Relaxed structures: Pm-3m YAg(100) on Pnnm FeP2(010)

6 cells of YAg(100) on 6 of FeP2(010), with [01-2] along [001]; the film is strained by +4.0% and −1.6% in the plane and −1.2% along its normal. The learned potential PET-MAD placed the film on the substrate, for up to three pairs of terminations. DFT then relaxed up to 6 Å on each side of the interface, with the rest of the substrate held and the rest of the film rigid, and the same atoms of each slab alone.

The interface (24 Ag, 48 Fe, 96 P and 24 Y atoms), relaxed in r2SCAN+rVV10:
192
Lattice="-8.1323 0 0 -2.7108 -9.8365 0 0 0 50.4" pbc="T T F"
P -8.131 -5.731 7.469
P -5.42 -5.731 7.469
P -2.709 -5.731 7.469
P -8.131 -0.813 7.469
P -5.42 -0.813 7.469
P -2.709 -0.813 7.469
Fe -9.489 -7.296 8.304
Fe -6.778 -7.296 8.304
Fe -4.067 -7.296 8.304
Fe -6.778 -2.378 8.304
Fe -4.067 -2.378 8.304
Fe -1.356 -2.378 8.304
P -8.132 -8.938 8.915
P -5.421 -8.938 8.915
P -2.71 -8.938 8.915
P -8.132 -4.019 8.915
P -5.421 -4.019 8.915
P -2.71 -4.019 8.915
P -9.488 -6.527 10.287
P -6.777 -6.527 10.287
P -4.066 -6.527 10.287
P -6.777 -1.609 10.287
P -4.066 -1.609 10.287
P -1.356 -1.609 10.287
Fe -8.132 -9.831 11.002
Fe -5.421 -9.831 11.002
Fe -2.71 -9.831 11.002
Fe -8.132 -4.913 11.002
Fe -5.421 -4.913 11.002
Fe -2.71 -4.913 11.002
P -9.487 -8.23 11.731
P -6.776 -8.23 11.731
P -4.065 -8.23 11.731
P -6.776 -3.312 11.731
P -4.065 -3.312 11.731
P -1.354 -3.312 11.731
P -8.132 -5.758 13.058
P -5.422 -5.758 13.058
P -2.711 -5.758 13.058
P -8.132 -0.84 13.058
P -5.422 -0.84 13.058
P -2.711 -0.84 13.058
Fe -9.488 -7.377 13.792
Fe -6.777 -7.377 13.792
Fe -4.066 -7.377 13.792
Fe -6.777 -2.459 13.792
Fe -4.066 -2.459 13.792
Fe -1.355 -2.459 13.792
P -8.132 -8.996 14.527
P -5.421 -8.996 14.527
P -2.711 -8.996 14.527
P -8.132 -4.078 14.527
P -5.422 -4.078 14.527
P -2.711 -4.078 14.527
P -9.488 -6.537 15.868
P -6.777 -6.537 15.868
P -4.066 -6.537 15.868
P -6.777 -1.619 15.868
P -4.066 -1.619 15.868
P -1.355 -1.619 15.868
Fe -8.132 -4.918 16.603
Fe -5.421 -4.918 16.603
Fe -2.711 -4.918 16.603
Fe -5.422 0 16.603
Fe -2.711 0 16.603
Fe 0 0 16.603
P -9.488 -8.217 17.337
P -6.777 -8.217 17.337
P -4.066 -8.217 17.337
P -6.777 -3.299 17.337
P -4.066 -3.299 17.337
P -1.355 -3.299 17.337
P -8.132 -5.758 18.679
P -5.422 -5.758 18.679
P -2.711 -5.758 18.679
P -8.132 -0.84 18.679
P -5.422 -0.84 18.679
P -2.711 -0.84 18.679
Fe -9.488 -7.377 19.413
Fe -6.777 -7.377 19.413
Fe -4.066 -7.377 19.413
Fe -6.777 -2.459 19.413
Fe -4.066 -2.459 19.413
Fe -1.355 -2.459 19.413
P -8.132 -8.996 20.148
P -5.421 -8.996 20.148
P -2.711 -8.996 20.148
P -8.132 -4.078 20.148
P -5.422 -4.078 20.148
P -2.711 -4.078 20.148
P -9.488 -6.537 21.489
P -6.777 -6.537 21.489
P -4.066 -6.537 21.489
P -6.777 -1.619 21.489
P -4.066 -1.619 21.489
P -1.355 -1.619 21.489
Fe -8.132 -4.918 22.224
Fe -5.421 -4.918 22.224
Fe -2.711 -4.918 22.224
Fe -5.422 0 22.224
Fe -2.711 0 22.224
Fe 0 0 22.224
P -9.488 -8.217 22.958
P -6.777 -8.217 22.958
P -4.066 -8.217 22.958
P -6.777 -3.299 22.958
P -4.066 -3.299 22.958
P -1.355 -3.299 22.958
P -8.14 -5.771 24.291
P -5.42 -5.76 24.313
P -2.713 -5.778 24.291
P -5.415 -0.852 24.312
P -2.715 -0.866 24.265
P -8.127 -0.85 24.296
Fe -9.488 -7.391 25.037
Fe -6.782 -7.367 25.016
Fe -6.771 -2.464 25.044
Fe -4.06 -2.477 25.049
Fe -1.353 -2.464 25.01
Fe -4.073 -7.39 25.057
P -5.436 -9.005 25.694
P -8.144 -4.076 25.745
P -8.126 -8.999 25.785
P -2.701 -8.99 25.763
P -5.422 -4.071 25.794
P -2.718 -4.101 25.751
P -1.346 -1.579 27.038
P -9.503 -6.543 27.118
P -6.768 -6.489 27.078
P -6.794 -1.599 27.138
P -4.083 -6.524 27.222
P -4.051 -1.609 27.155
Fe -5.384 -9.813 27.691
Fe -8.109 -9.829 27.826
Fe -2.717 -9.809 27.781
Fe -8.164 -4.899 27.769
Fe -2.699 -4.94 27.785
Fe -5.492 -4.844 27.852
P -6.636 -8.226 28.439
P -1.515 -3.258 28.445
P -9.417 -8.219 28.541
P -6.907 -3.303 28.559
P -4.097 -8.361 28.71
P -4.018 -3.354 28.668
Y -2.775 -1.236 30.12
Y -3.963 -6.051 30.244
Y -10.497 -9.454 30.698
Y -8.772 -4.3 30.684
Y -7.589 -7.617 30.801
Y -5.668 -2.807 30.894
Ag -4.882 -8.458 32.383
Ag -9.923 -6.754 32.437
Ag -6.388 -5.339 32.434
Ag -5.111 -0.292 32.412
Ag -3.201 -3.713 32.459
Ag -8.349 -1.96 32.523
Y -2.683 -1.144 34.039
Y -10.362 -9.305 34.16
Y -4.077 -6.057 34.161
Y -8.957 -4.452 34.207
Y -7.233 -7.703 34.258
Y -5.855 -2.772 34.262
Ag -4.721 -8.517 35.979
Ag -9.69 -6.878 35.979
Ag -6.528 -5.238 35.979
Ag -3.365 -3.599 35.979
Ag -8.335 -1.959 35.979
Ag -5.172 -0.32 35.979
Y -10.368 -9.337 37.762
Y -7.205 -7.697 37.762
Y -4.043 -6.058 37.762
Y -9.012 -4.419 37.762
Y -5.85 -2.779 37.762
Y -2.687 -1.14 37.762
Ag -4.718 -8.514 39.522
Ag -9.688 -6.875 39.522
Ag -6.525 -5.235 39.522
Ag -3.363 -3.596 39.522
Ag -8.333 -1.956 39.522
Ag -5.17 -0.317 39.522
Y -10.368 -9.339 41.326
Y -7.205 -7.699 41.326
Y -4.043 -6.06 41.326
Y -9.013 -4.421 41.326
Y -5.85 -2.781 41.326
Y -2.687 -1.142 41.326
Ag -4.718 -8.514 43
Ag -9.688 -6.875 43
Ag -6.526 -5.235 43
Ag -3.363 -3.596 43
Ag -8.333 -1.956 43
Ag -5.17 -0.317 43

The strained slab of Pm-3m YAg(100) alone (24 Ag and 24 Y atoms), relaxed in r2SCAN+rVV10:
48
Lattice="-8.1323 0 0 -2.7108 -9.8365 0 0 0 25.6" pbc="T T F"
Y -10.376 -9.37 6.659
Y -7.213 -7.731 6.659
Y -4.051 -6.091 6.659
Y -9.02 -4.452 6.659
Y -5.858 -2.812 6.659
Y -2.695 -1.173 6.659
Ag -4.728 -8.55 8.254
Ag -9.698 -6.911 8.254
Ag -6.535 -5.271 8.254
Ag -3.373 -3.632 8.254
Ag -8.342 -1.992 8.254
Ag -5.18 -0.353 8.254
Y -10.376 -9.37 10.131
Y -7.214 -7.73 10.131
Y -4.051 -6.091 10.131
Y -9.021 -4.452 10.131
Y -5.858 -2.812 10.131
Y -2.696 -1.173 10.131
Ag -4.729 -8.55 11.912
Ag -9.699 -6.911 11.912
Ag -6.537 -5.272 11.912
Ag -3.374 -3.632 11.912
Ag -8.344 -1.993 11.912
Ag -5.181 -0.353 11.912
Y -10.377 -9.37 13.695
Y -7.214 -7.731 13.695
Y -4.052 -6.091 13.695
Y -9.021 -4.452 13.695
Y -5.859 -2.812 13.695
Y -2.696 -1.173 13.695
Ag -4.727 -8.547 15.456
Ag -9.697 -6.908 15.456
Ag -6.534 -5.269 15.456
Ag -3.372 -3.629 15.456
Ag -8.341 -1.99 15.456
Ag -5.179 -0.35 15.456
Y -10.377 -9.372 17.26
Y -7.214 -7.733 17.26
Y -4.052 -6.093 17.26
Y -9.021 -4.454 17.26
Y -5.859 -2.815 17.26
Y -2.696 -1.175 17.26
Ag -4.727 -8.547 18.933
Ag -9.697 -6.908 18.933
Ag -6.535 -5.269 18.933
Ag -3.372 -3.629 18.933
Ag -8.342 -1.99 18.933
Ag -5.179 -0.35 18.933

The interface (24 Ag, 48 Fe, 96 P and 24 Y atoms), relaxed in r2SCAN+rVV10:
192
Lattice="-8.1323 0 0 -2.7108 -9.8365 0 0 0 48" pbc="T T F"
P -8.131 -5.731 6.614
P -5.42 -5.731 6.614
P -2.709 -5.731 6.614
P -8.131 -0.813 6.614
P -5.42 -0.813 6.614
P -2.709 -0.813 6.614
Fe -9.489 -7.296 7.449
Fe -6.778 -7.296 7.449
Fe -4.067 -7.296 7.449
Fe -6.778 -2.378 7.449
Fe -4.067 -2.378 7.449
Fe -1.356 -2.378 7.449
P -8.132 -8.938 8.061
P -5.421 -8.938 8.061
P -2.71 -8.938 8.061
P -8.132 -4.019 8.061
P -5.421 -4.019 8.061
P -2.71 -4.019 8.061
P -9.488 -6.527 9.432
P -6.777 -6.527 9.432
P -4.066 -6.527 9.432
P -6.777 -1.609 9.432
P -4.066 -1.609 9.432
P -1.356 -1.609 9.432
Fe -8.132 -9.831 10.147
Fe -5.421 -9.831 10.147
Fe -2.71 -9.831 10.147
Fe -8.132 -4.913 10.147
Fe -5.421 -4.913 10.147
Fe -2.71 -4.913 10.147
P -9.487 -8.23 10.876
P -6.776 -8.23 10.876
P -4.065 -8.23 10.876
P -6.776 -3.312 10.876
P -4.065 -3.312 10.876
P -1.354 -3.312 10.876
P -8.132 -5.758 12.203
P -5.422 -5.758 12.203
P -2.711 -5.758 12.203
P -8.132 -0.84 12.203
P -5.422 -0.84 12.203
P -2.711 -0.84 12.203
Fe -9.488 -7.377 12.937
Fe -6.777 -7.377 12.937
Fe -4.066 -7.377 12.937
Fe -6.777 -2.459 12.937
Fe -4.066 -2.459 12.937
Fe -1.355 -2.459 12.937
P -8.132 -8.996 13.672
P -5.421 -8.996 13.672
P -2.711 -8.996 13.672
P -8.132 -4.078 13.672
P -5.422 -4.078 13.672
P -2.711 -4.078 13.672
P -9.488 -6.537 15.013
P -6.777 -6.537 15.013
P -4.066 -6.537 15.013
P -6.777 -1.619 15.013
P -4.066 -1.619 15.013
P -1.355 -1.619 15.013
Fe -8.132 -4.918 15.748
Fe -5.421 -4.918 15.748
Fe -2.711 -4.918 15.748
Fe -5.422 0 15.748
Fe -2.711 0 15.748
Fe 0 0 15.748
P -9.488 -8.217 16.482
P -6.777 -8.217 16.482
P -4.066 -8.217 16.482
P -6.777 -3.299 16.482
P -4.066 -3.299 16.482
P -1.355 -3.299 16.482
P -8.132 -5.758 17.824
P -5.422 -5.758 17.824
P -2.711 -5.758 17.824
P -8.132 -0.84 17.824
P -5.422 -0.84 17.824
P -2.711 -0.84 17.824
Fe -9.488 -7.377 18.558
Fe -6.777 -7.377 18.558
Fe -4.066 -7.377 18.558
Fe -6.777 -2.459 18.558
Fe -4.066 -2.459 18.558
Fe -1.355 -2.459 18.558
P -8.132 -8.996 19.293
P -5.421 -8.996 19.293
P -2.711 -8.996 19.293
P -8.132 -4.078 19.293
P -5.422 -4.078 19.293
P -2.711 -4.078 19.293
P -9.488 -6.537 20.634
P -6.777 -6.537 20.634
P -4.066 -6.537 20.634
P -6.777 -1.619 20.634
P -4.066 -1.619 20.634
P -1.355 -1.619 20.634
Fe -8.132 -4.918 21.369
Fe -5.421 -4.918 21.369
Fe -2.711 -4.918 21.369
Fe -5.422 0 21.369
Fe -2.711 0 21.369
Fe 0 0 21.369
P -9.488 -8.217 22.104
P -6.777 -8.217 22.104
P -4.066 -8.217 22.104
P -6.777 -3.299 22.104
P -4.066 -3.299 22.104
P -1.355 -3.299 22.104
P -8.131 -5.773 23.439
P -5.422 -5.769 23.433
P -2.703 -5.766 23.444
P -8.131 -0.853 23.44
P -5.42 -0.85 23.443
P -2.712 -0.846 23.442
Fe -9.486 -7.388 24.186
Fe -6.775 -7.384 24.179
Fe -4.059 -7.374 24.171
Fe -6.776 -2.465 24.181
Fe -4.062 -2.464 24.183
Fe -1.359 -2.461 24.174
P -8.127 -8.998 24.91
P -5.423 -8.986 24.909
P -2.711 -9.002 24.904
P -8.125 -4.079 24.894
P -5.42 -4.08 24.898
P -2.706 -4.074 24.914
P -4.051 -6.478 26.222
P -1.382 -1.581 26.24
P -9.484 -6.523 26.276
P -6.769 -6.541 26.261
P -6.766 -1.614 26.267
P -4.051 -1.593 26.273
Fe -8.135 -9.806 26.919
Fe -5.416 -9.762 26.932
Fe -2.728 -9.828 26.921
Fe -8.116 -4.89 26.909
Fe -5.416 -4.899 26.906
Fe -2.688 -4.874 26.943
P -4.026 -8.144 27.646
P -1.307 -3.296 27.604
P -9.5 -8.332 27.711
P -6.74 -3.308 27.723
P -4.149 -3.297 27.71
P -6.787 -8.214 27.773
Ag -9.23 -6.372 29.115
Ag -6.531 -5.747 29.198
Ag -4.264 -0.87 29.218
Ag -4.387 -9.579 29.553
Ag -8.279 -2.228 29.582
Ag -2.61 -3.929 29.656
Y -3.785 -6.575 30.28
Y -9.761 -9.583 30.445
Y -5.485 -3.249 30.387
Y -6.81 -8.155 30.738
Y -8.545 -4.818 31.309
Y -2.327 -1.609 31.431
Ag -4.15 -8.748 32.458
Ag -3.21 -4.268 32.505
Ag -7.644 -2.209 32.507
Ag -9.377 -7.426 32.624
Ag -5.88 -5.719 32.567
Ag -4.993 -0.763 32.617
Y -9.953 -9.784 34.454
Y -6.791 -8.144 34.454
Y -3.628 -6.505 34.454
Y -8.598 -4.866 34.454
Y -5.435 -3.226 34.454
Y -2.273 -1.587 34.454
Ag -4.306 -8.964 36.236
Ag -9.276 -7.325 36.236
Ag -6.113 -5.685 36.236
Ag -2.95 -4.046 36.236
Ag -7.92 -2.406 36.236
Ag -4.758 -0.767 36.236
Y -9.954 -9.784 38.011
Y -6.791 -8.145 38.011
Y -3.629 -6.506 38.011
Y -8.598 -4.866 38.011
Y -5.436 -3.227 38.011
Y -2.273 -1.587 38.011
Ag -4.303 -8.963 39.859
Ag -9.273 -7.323 39.859
Ag -6.11 -5.684 39.859
Ag -2.948 -4.045 39.859
Ag -7.918 -2.405 39.859
Ag -4.755 -0.766 39.859
Y -9.947 -9.782 41.482
Y -6.784 -8.142 41.482
Y -3.622 -6.503 41.482
Y -8.591 -4.863 41.482
Y -5.429 -3.224 41.482
Y -2.266 -1.585 41.482

The strained slab of Pm-3m YAg(100) alone (24 Ag and 24 Y atoms), relaxed in r2SCAN+rVV10:
48
Lattice="-8.1323 0 0 -2.7108 -9.8365 0 0 0 25.6" pbc="T T F"
Ag -4.088 -8.844 6.659
Ag -9.501 -7.426 6.661
Ag -5.9 -5.554 6.661
Ag -3.176 -4.15 6.662
Ag -7.696 -2.293 6.66
Ag -4.973 -0.886 6.661
Y -6.793 -8.139 8.175
Y -8.601 -4.859 8.181
Y -2.273 -1.58 8.18
Y -9.954 -9.778 8.435
Y -3.633 -6.498 8.439
Y -5.438 -3.22 8.447
Ag -4.402 -9.001 10.143
Ag -9.181 -7.277 10.141
Ag -6.215 -5.725 10.141
Ag -2.854 -3.997 10.142
Ag -8.022 -2.441 10.143
Ag -4.665 -0.715 10.142
Y -9.956 -9.778 11.902
Y -6.793 -8.139 11.902
Y -3.631 -6.5 11.902
Y -8.601 -4.86 11.902
Y -5.438 -3.221 11.902
Y -2.276 -1.581 11.902
Ag -4.309 -8.959 13.685
Ag -9.278 -7.319 13.685
Ag -6.116 -5.68 13.685
Ag -2.953 -4.04 13.685
Ag -7.923 -2.401 13.685
Ag -4.76 -0.762 13.685
Y -9.956 -9.779 15.459
Y -6.794 -8.14 15.459
Y -3.631 -6.5 15.459
Y -8.601 -4.861 15.459
Y -5.438 -3.221 15.459
Y -2.276 -1.582 15.459
Ag -4.306 -8.957 17.308
Ag -9.276 -7.318 17.308
Ag -6.113 -5.678 17.308
Ag -2.95 -4.039 17.308
Ag -7.92 -2.4 17.308
Ag -4.758 -0.76 17.308
Y -9.949 -9.776 18.93
Y -6.787 -8.137 18.93
Y -3.624 -6.497 18.93
Y -8.594 -4.858 18.93
Y -5.431 -3.219 18.93
Y -2.269 -1.579 18.93
